Relaxed point defects in Ho5InTe4 (I4/m)

Each is one defect in a periodic cell, named by the atoms that it adds and removes. Nearby atoms may have rearranged, and its site needn't be the most stable one. Unless it was free, the lattice is the bulk crystal's, which may come from another functional.

One Te vacancy (Ho25In5Te19), relaxed in r2SCAN+rVV10:
49
Lattice="0 9.667 0 4.8335 -4.8335 15.222 19.3341 0 30.4441" pbc="T T T"
Ho 0.959 6.87 2.874
Te 1.896 3.919 3.042
Te 2.928 0.946 6.086
Ho 2.035 3.907 6.082
Te 3.905 -1.894 9.135
Ho 4.834 4.845 9.139
Te 5.763 1.92 9.232
Ho 3.884 -2.017 12.19
Te 6.73 -0.914 12.18
In 4.831 4.836 12.19
Ho 7.62 5.798 12.199
Ho 5.792 2.037 12.348
Ho 6.836 -0.78 15.222
Ho 8.575 2.859 15.222
Te 7.718 5.883 15.222
Ho 7.62 -3.869 18.245
Ho 9.651 0.024 18.26
Te 8.742 2.957 18.268
Te 10.587 6.757 18.29
In 9.673 0.016 21.311
Ho 12.477 0.96 21.303
Ho 8.718 2.817 21.298
Te 11.572 3.92 21.31
Ho 10.611 -2.787 21.366
Te 12.595 0.946 24.358
Ho 11.702 3.907 24.362
In 14.506 4.85 24.354
Ho 13.551 7.651 24.368
Te 13.576 -1.877 27.398
Te 15.421 1.923 27.376
Ho 14.484 4.857 27.406
Ho 16.532 8.732 27.419
In 14.533 -4.749 30.444
Te 16.321 -0.918 30.444
Ho 15.43 2.066 30.444
Te 18.415 2.911 30.444
Ho 17.382 5.822 30.444
Ho 19.33 9.601 30.444
Ho 16.532 -0.935 33.469
In 19.332 0.002 33.476
Ho 18.385 2.816 33.476
Te 17.426 5.774 33.482
Te 20.263 6.753 36.434
Ho 19.335 0.011 36.527
Te 18.406 2.94 36.531
Ho 20.278 -2.787 39.522
Ho 22.144 0.96 39.585
Te 21.239 3.92 39.578
Te 22.259 0.941 42.628
